Relaxed structures from a DFT study of atomic N adsorbed on fluorinated rutile TiO2(110), with 5.2 terminal F and 5.2 bridging F per nm²

They can include metastable forms and reference structures, such as a clean host or a free molecule. Learned potentials proposed many of the starting structures, and made any amorphous part.

A slab (F12H12NO72Ti36, net moment 1 μB), relaxed in r2SCAN+rVV10 with the first 54 atoms held:
133
Lattice="10.9719 0 0 3.3121 10.4601 0 0 0 28" pbc="T T F"
H 0.694 0.504 5
H 3.074 2.247 5
H 5.455 3.991 5
H 7.835 5.734 5
H 10.216 7.477 5
H 12.597 9.221 5
H 6.2 1.511 5.433
O 2.484 1.582 5.391
O 4.865 3.325 5.391
H 8.581 3.255 5.433
H 10.962 4.998 5.433
O 7.245 5.068 5.391
H 2.371 6.741 5.433
O 9.626 6.812 5.391
H 4.751 8.485 5.433
O 12.007 8.555 5.391
H 7.132 10.228 5.433
O 3.415 10.299 5.391
O 6.676 0.872 6.001
O 9.057 2.615 6.001
O 11.438 4.358 6.001
O 2.846 6.102 6.001
O 5.227 7.845 6.001
O 7.608 9.588 6.001
Ti 0 0 7.27
Ti 5.486 0 7.27
O 9.032 0.152 7.27
O 4.321 1.591 7.27
Ti 2.381 1.743 7.27
Ti 7.867 1.743 7.27
O 11.413 1.895 7.27
O 6.701 3.335 7.27
Ti 4.761 3.487 7.27
Ti 10.247 3.487 7.27
O 2.821 3.639 7.27
O 9.082 5.078 7.27
Ti 1.656 5.23 7.27
Ti 7.142 5.23 7.27
O 5.202 5.382 7.27
O 11.463 6.821 7.27
Ti 4.037 6.973 7.27
Ti 9.523 6.973 7.27
O 7.583 7.125 7.27
O 2.871 8.565 7.27
Ti 6.417 8.717 7.27
Ti 11.903 8.717 7.27
O 9.963 8.869 7.27
O 5.252 10.308 7.27
O 6.676 0.872 8.538
O 9.057 2.615 8.538
O 11.438 4.358 8.538
O 2.846 6.102 8.538
O 5.227 7.845 8.538
O 7.608 9.588 8.538
O 0.018 0.007 9.279
O 2.397 1.746 9.283
O 4.774 3.487 9.283
O 7.149 5.23 9.281
O 9.534 6.975 9.278
O 11.919 8.722 9.279
Ti 6.668 0.87 10.538
O 4.753 1.009 10.523
O 10.997 2.473 10.543
Ti 9.066 2.607 10.486
O 7.131 2.745 10.53
O 2.403 4.22 10.543
Ti 11.437 4.359 10.497
O 9.514 4.494 10.512
O 4.786 5.959 10.543
Ti 2.85 6.107 10.497
O 11.896 6.238 10.519
Ti 5.236 7.838 10.486
O 3.307 7.983 10.512
Ti 7.616 9.599 10.537
O 5.693 9.727 10.53
O 8.612 0.729 10.561
Ti 1.171 0.84 10.559
Ti 3.549 2.605 10.559
Ti 5.948 4.338 10.562
Ti 8.319 6.083 10.576
O 7.168 7.706 10.562
Ti 10.696 7.823 10.558
O 9.545 9.448 10.556
Ti 13.073 9.565 10.578
O 2.414 1.742 11.833
O 4.771 3.466 11.831
O 7.163 5.197 11.805
O 9.547 6.961 11.81
O 11.921 8.699 11.811
O 3.35 10.439 11.806
O 9.039 2.674 12.497
O 11.403 4.396 12.505
O 2.833 6.155 12.505
O 5.187 7.888 12.497
O 6.609 0.91 12.562
O 7.602 9.672 12.563
Ti 7.778 1.846 13.647
Ti 6.357 8.839 13.648
O 9.043 0.179 13.693
O 11.319 1.943 13.715
Ti 10.176 3.567 13.714
O 2.777 3.715 13.688
Ti 12.567 5.325 13.678
O 5.197 5.495 13.717
Ti 3.992 7.073 13.715
O 7.565 7.131 13.692
O 6.666 3.33 13.819
O 9.088 5.072 13.798
O 11.476 6.816 13.783
O 2.887 8.566 13.8
O 9.966 8.878 13.813
O 5.28 10.35 13.821
Ti 10.903 0.034 13.894
Ti 2.189 1.886 13.852
Ti 4.692 3.721 13.852
Ti 7.142 5.313 13.896
Ti 9.475 7.031 13.889
Ti 11.874 8.788 13.892
Ti 8.823 10.436 13.946
O 4.31 1.621 14.006
F 7.003 0.795 15.043
F 9.057 2.64 14.992
F 11.443 4.365 14.995
F 2.849 6.107 14.996
F 5.214 7.862 14.993
F 7.596 9.256 15.043
N 4.652 1.142 15.249
F 10.95 0.062 15.646
F 2.196 1.952 15.61
F 4.638 3.73 15.61
F 7.105 5.278 15.648
F 9.501 6.955 15.643
F 11.938 8.742 15.646

A slab (F12H12NO72Ti36, net moment 1 μB), relaxed in r2SCAN+rVV10 with the first 54 atoms held:
133
Lattice="10.9719 0 0 3.3121 10.4601 0 0 0 28" pbc="T T F"
H 0.694 0.504 5
H 3.074 2.247 5
H 5.455 3.991 5
H 7.835 5.734 5
H 10.216 7.477 5
H 12.597 9.221 5
H 6.2 1.511 5.433
O 2.484 1.582 5.391
O 4.865 3.325 5.391
H 8.581 3.255 5.433
H 10.962 4.998 5.433
O 7.245 5.068 5.391
H 2.371 6.741 5.433
O 9.626 6.812 5.391
H 4.751 8.485 5.433
O 12.007 8.555 5.391
H 7.132 10.228 5.433
O 3.415 10.299 5.391
O 6.676 0.872 6.001
O 9.057 2.615 6.001
O 11.438 4.358 6.001
O 2.846 6.102 6.001
O 5.227 7.845 6.001
O 7.608 9.588 6.001
Ti 0 0 7.27
Ti 5.486 0 7.27
O 9.032 0.152 7.27
O 4.321 1.591 7.27
Ti 2.381 1.743 7.27
Ti 7.867 1.743 7.27
O 11.413 1.895 7.27
O 6.701 3.335 7.27
Ti 4.761 3.487 7.27
Ti 10.247 3.487 7.27
O 2.821 3.639 7.27
O 9.082 5.078 7.27
Ti 1.656 5.23 7.27
Ti 7.142 5.23 7.27
O 5.202 5.382 7.27
O 11.463 6.821 7.27
Ti 4.037 6.973 7.27
Ti 9.523 6.973 7.27
O 7.583 7.125 7.27
O 2.871 8.565 7.27
Ti 6.417 8.717 7.27
Ti 11.903 8.717 7.27
O 9.963 8.869 7.27
O 5.252 10.308 7.27
O 6.676 0.872 8.538
O 9.057 2.615 8.538
O 11.438 4.358 8.538
O 2.846 6.102 8.538
O 5.227 7.845 8.538
O 7.608 9.588 8.538
O 2.369 1.74 9.286
O 4.765 3.56 9.28
O 7.151 5.202 9.292
O 9.537 6.973 9.287
O 11.904 8.717 9.293
O 3.327 10.448 9.285
O 4.807 1.112 10.286
O 7.137 7.668 10.442
O 8.626 0.74 10.533
Ti 6.638 0.92 10.492
Ti 9.083 2.578 10.491
Ti 3.644 2.686 10.546
O 2.394 4.228 10.526
Ti 11.439 4.365 10.504
O 9.519 4.494 10.545
Ti 2.831 6.123 10.481
Ti 5.26 7.821 10.534
Ti 7.606 9.578 10.454
Ti 13.162 9.634 10.547
Ti 1.284 0.916 10.614
O 10.999 2.474 10.555
O 7.144 2.763 10.565
Ti 6.017 4.404 10.611
O 4.776 5.969 10.586
Ti 8.405 6.124 10.56
O 11.884 6.245 10.555
Ti 10.755 7.911 10.611
O 3.299 7.979 10.561
O 9.522 9.471 10.579
O 5.688 9.713 10.569
O 2.42 1.743 11.845
O 4.767 3.454 11.843
O 7.154 5.247 11.848
O 9.498 6.99 11.844
O 11.896 8.724 11.838
O 3.337 10.454 11.834
O 4.271 0.02 12.251
O 9.054 2.604 12.534
O 11.437 4.345 12.538
O 2.813 6.06 12.521
O 6.67 0.874 12.567
O 5.258 7.84 12.619
N 7.63 9.222 12.583
Ti 4 6.926 13.647
Ti 7.838 1.777 13.716
Ti 10.248 3.46 13.717
Ti 5.481 0.028 13.824
O 9.034 0.166 13.812
O 11.398 1.905 13.788
O 6.71 3.282 13.829
O 2.792 3.649 13.828
O 9.106 5.043 13.799
Ti 12.568 5.257 13.752
O 5.194 5.414 13.788
O 11.478 6.78 13.792
O 2.886 8.523 13.773
O 9.94 8.894 13.847
Ti 7.15 5.213 13.938
Ti 9.501 6.97 13.942
Ti 11.899 8.739 13.915
O 5.353 10.242 13.862
Ti 14.26 10.439 13.881
Ti 2.38 1.774 13.991
Ti 4.72 3.511 13.983
O 7.552 7.121 13.964
Ti 6.307 8.64 14.047
O 4.347 1.62 14.063
F 9.067 2.605 15.034
F 11.424 4.338 15.045
F 2.833 6.083 15.02
F 6.72 0.836 15.072
F 5.096 7.743 15.169
F 7.589 9.608 15.167
F 3.368 10.417 15.64
F 2.249 1.776 15.737
F 4.742 3.669 15.73
F 7.154 5.135 15.694
F 9.603 6.926 15.694
F 11.931 8.676 15.67

A slab (F12H12NO72Ti36, net moment 1 μB), relaxed in r2SCAN+rVV10 with the first 54 atoms held:
133
Lattice="10.9719 0 0 3.3121 10.4601 0 0 0 28" pbc="T T F"
H 0.694 0.504 5
H 3.074 2.247 5
H 5.455 3.991 5
H 7.835 5.734 5
H 10.216 7.477 5
H 12.597 9.221 5
H 6.2 1.511 5.433
O 2.484 1.582 5.391
O 4.865 3.325 5.391
H 8.581 3.255 5.433
H 10.962 4.998 5.433
O 7.245 5.068 5.391
H 2.371 6.741 5.433
O 9.626 6.812 5.391
H 4.751 8.485 5.433
O 12.007 8.555 5.391
H 7.132 10.228 5.433
O 3.415 10.299 5.391
O 6.676 0.872 6.001
O 9.057 2.615 6.001
O 11.438 4.358 6.001
O 2.846 6.102 6.001
O 5.227 7.845 6.001
O 7.608 9.588 6.001
Ti 0 0 7.27
Ti 5.486 0 7.27
O 9.032 0.152 7.27
O 4.321 1.591 7.27
Ti 2.381 1.743 7.27
Ti 7.867 1.743 7.27
O 11.413 1.895 7.27
O 6.701 3.335 7.27
Ti 4.761 3.487 7.27
Ti 10.247 3.487 7.27
O 2.821 3.639 7.27
O 9.082 5.078 7.27
Ti 1.656 5.23 7.27
Ti 7.142 5.23 7.27
O 5.202 5.382 7.27
O 11.463 6.821 7.27
Ti 4.037 6.973 7.27
Ti 9.523 6.973 7.27
O 7.583 7.125 7.27
O 2.871 8.565 7.27
Ti 6.417 8.717 7.27
Ti 11.903 8.717 7.27
O 9.963 8.869 7.27
O 5.252 10.308 7.27
O 6.676 0.872 8.538
O 9.057 2.615 8.538
O 11.438 4.358 8.538
O 2.846 6.102 8.538
O 5.227 7.845 8.538
O 7.608 9.588 8.538
O 2.407 1.727 9.28
O 4.782 3.471 9.279
O 7.165 5.226 9.279
O 9.541 6.968 9.278
O 11.919 8.708 9.279
O 3.34 10.449 9.279
O 8.627 0.728 10.518
Ti 6.699 0.867 10.499
O 11.004 2.469 10.527
Ti 9.073 2.607 10.502
O 7.147 2.748 10.531
O 2.41 4.211 10.527
Ti 11.453 4.348 10.495
O 9.525 4.489 10.54
O 4.787 5.951 10.518
Ti 2.858 6.092 10.502
O 11.902 6.231 10.54
O 7.171 7.702 10.541
Ti 5.235 7.828 10.5
O 3.308 7.972 10.531
O 9.55 9.445 10.541
Ti 7.622 9.579 10.485
Ti 1.205 0.86 10.566
O 4.765 0.998 10.556
Ti 3.591 2.608 10.567
Ti 5.969 4.35 10.577
Ti 8.348 6.09 10.567
Ti 10.733 7.838 10.565
Ti 13.111 9.58 10.578
O 5.695 9.714 10.556
O 2.393 1.744 11.813
O 4.779 3.487 11.816
O 7.155 5.224 11.815
O 9.54 6.967 11.812
O 11.921 8.714 11.815
O 3.323 10.455 11.816
O 6.755 0.898 12.51
O 9.08 2.61 12.524
O 11.455 4.348 12.518
O 2.857 6.088 12.524
O 5.19 7.787 12.509
O 7.625 9.579 12.542
Ti 5.478 0.064 13.668
O 4.362 1.563 13.744
Ti 7.847 1.8 13.737
Ti 10.221 3.54 13.71
Ti 12.597 5.281 13.711
Ti 4.001 7.018 13.737
Ti 6.372 8.753 13.667
O 5.28 10.27 13.743
O 9.038 0.173 13.817
O 11.411 1.914 13.806
O 6.744 3.31 13.789
O 2.817 3.655 13.806
O 9.12 5.049 13.778
O 5.194 5.393 13.818
O 11.493 6.786 13.778
O 7.573 7.144 13.77
O 2.895 8.527 13.789
O 9.962 8.893 13.771
Ti 10.957 0.037 13.909
Ti 2.358 1.786 13.876
Ti 4.742 3.521 13.909
Ti 7.115 5.271 13.907
Ti 9.503 7.012 13.876
Ti 11.883 8.763 13.907
F 6.699 0.876 15.022
F 9.089 2.624 15.032
F 11.452 4.353 15.021
F 2.842 6.083 15.032
F 5.23 7.835 15.022
N 7.621 9.583 15.118
F 2.463 1.646 15.63
F 9.522 6.991 15.637
F 4.803 3.419 15.661
F 7.187 5.22 15.661
F 11.914 8.682 15.661
F 3.379 10.411 15.661
F 7.695 9.481 16.424

A slab (F12H12NO72Ti36, net moment 3 μB), relaxed in r2SCAN+rVV10 with the first 54 atoms held:
133
Lattice="10.9719 0 0 3.3121 10.4601 0 0 0 28" pbc="T T F"
H 0.694 0.504 5
H 3.074 2.247 5
H 5.455 3.991 5
H 7.835 5.734 5
H 10.216 7.477 5
H 12.597 9.221 5
H 6.2 1.511 5.433
O 2.484 1.582 5.391
O 4.865 3.325 5.391
H 8.581 3.255 5.433
H 10.962 4.998 5.433
O 7.245 5.068 5.391
H 2.371 6.741 5.433
O 9.626 6.812 5.391
H 4.751 8.485 5.433
O 12.007 8.555 5.391
H 7.132 10.228 5.433
O 3.415 10.299 5.391
O 6.676 0.872 6.001
O 9.057 2.615 6.001
O 11.438 4.358 6.001
O 2.846 6.102 6.001
O 5.227 7.845 6.001
O 7.608 9.588 6.001
Ti 0 0 7.27
Ti 5.486 0 7.27
O 9.032 0.152 7.27
O 4.321 1.591 7.27
Ti 2.381 1.743 7.27
Ti 7.867 1.743 7.27
O 11.413 1.895 7.27
O 6.701 3.335 7.27
Ti 4.761 3.487 7.27
Ti 10.247 3.487 7.27
O 2.821 3.639 7.27
O 9.082 5.078 7.27
Ti 1.656 5.23 7.27
Ti 7.142 5.23 7.27
O 5.202 5.382 7.27
O 11.463 6.821 7.27
Ti 4.037 6.973 7.27
Ti 9.523 6.973 7.27
O 7.583 7.125 7.27
O 2.871 8.565 7.27
Ti 6.417 8.717 7.27
Ti 11.903 8.717 7.27
O 9.963 8.869 7.27
O 5.252 10.308 7.27
O 6.676 0.872 8.538
O 9.057 2.615 8.538
O 11.438 4.358 8.538
O 2.846 6.102 8.538
O 5.227 7.845 8.538
O 7.608 9.588 8.538
O 2.406 1.734 9.28
O 4.786 3.477 9.28
O 7.167 5.221 9.28
O 9.548 6.964 9.28
O 11.928 8.708 9.28
O 3.337 10.451 9.28
O 8.62 0.722 10.529
Ti 6.678 0.853 10.498
O 4.761 0.997 10.545
O 11 2.466 10.529
Ti 9.059 2.595 10.498
O 7.142 2.741 10.545
O 2.409 4.209 10.529
Ti 11.44 4.339 10.498
O 9.522 4.484 10.545
O 4.79 5.952 10.528
Ti 2.848 6.083 10.499
O 11.903 6.227 10.545
O 7.17 7.696 10.529
Ti 5.229 7.825 10.499
O 3.312 7.971 10.544
O 9.551 9.439 10.529
Ti 7.61 9.569 10.498
O 5.692 9.714 10.545
Ti 1.159 0.825 10.573
Ti 3.539 2.568 10.572
Ti 5.92 4.311 10.574
Ti 8.3 6.055 10.572
Ti 10.681 7.798 10.573
Ti 13.062 9.542 10.572
O 2.396 1.735 11.82
O 4.777 3.479 11.821
O 7.157 5.221 11.821
O 9.538 6.965 11.821
O 11.919 8.708 11.821
O 3.328 10.451 11.821
O 6.698 0.851 12.521
O 9.079 2.594 12.521
O 11.46 4.337 12.521
O 2.871 6.081 12.522
O 5.248 7.822 12.522
O 7.63 9.568 12.521
Ti 7.935 1.659 13.712
Ti 10.315 3.402 13.713
Ti 1.724 5.145 13.711
Ti 4.104 6.89 13.718
Ti 6.485 8.632 13.71
Ti 8.866 10.375 13.714
O 9.033 0.162 13.78
O 4.36 1.547 13.795
O 11.414 1.905 13.779
O 6.741 3.291 13.796
O 2.824 3.649 13.781
O 9.123 5.034 13.795
O 5.204 5.392 13.788
O 11.502 6.778 13.796
O 7.583 7.134 13.781
O 2.912 8.521 13.798
O 9.965 8.879 13.779
O 5.292 10.265 13.795
Ti 2.441 1.67 13.901
Ti 4.821 3.413 13.903
Ti 7.201 5.157 13.903
Ti 9.582 6.9 13.901
Ti 11.962 8.643 13.902
Ti 3.372 10.388 13.902
F 6.697 0.853 15.02
F 9.078 2.596 15.02
F 11.459 4.34 15.019
F 2.861 6.085 15.02
F 5.248 7.833 15.02
F 7.628 9.569 15.019
F 10.971 0.014 15.654
F 2.379 1.757 15.653
F 4.764 3.487 15.656
F 7.153 5.236 15.656
F 9.521 6.988 15.653
F 11.902 8.73 15.654
N 4.769 5.981 17.419
